Relaxed crystal structures

La2CoAlO6 (Fm-3m), relaxed in r2SCAN+U:
{"group": "Fm-3m", "cell": {"a": 7.573}, "sites": [["La", "8c", 0.25, 0.25, 0.25], ["Co", "4a", 0, 0, 0], ["Al", "4b", 0.5, 0.5, 0.5], ["O", "24e", 0.2513, 0, 0]]}

CoAl2CrO6 (R3), relaxed in r2SCAN+U:
{"group": "R3", "cell": {"a": 4.824, "c": 13.181}, "sites": [["Co", "3a", 0, 0, 0.347], ["Cr", "3a", 0, 0, 0.654], ["Al", "3a", 0, 0, 0.1495], ["Al", "3a", 0, 0, 0.8541], ["O", "9b", 0.3064, 0.0114, 0.2502], ["O", "9b", 0.6915, 0.9998, 0.7547]]}

CoGaAl2O6 (R3), relaxed in r2SCAN+U:
{"group": "R3", "cell": {"a": 4.823, "c": 13.09}, "sites": [["Co", "3a", 0, 0, 0.347], ["Ga", "3a", 0, 0, 0.6459], ["Al", "3a", 0, 0, 0.147], ["Al", "3a", 0, 0, 0.8502], ["O", "9b", 0.3069, 0.0113, 0.2499], ["O", "9b", 0.6922, 1.0011, 0.7536]]}

CoGaAl2O6 (R3), no spin, relaxed in r2SCAN+U:
{"group": "R3", "cell": {"a": 4.82, "c": 13.099}, "sites": [["Co", "3a", 0, 0, 0.347], ["Ga", "3a", 0, 0, 0.1434], ["Al", "3a", 0, 0, 0.6529], ["Al", "3a", 0, 0, 0.8563], ["O", "9b", 0.3136, 1.0017, 0.2548], ["O", "9b", 0.7078, 0.0113, 0.7529]]}
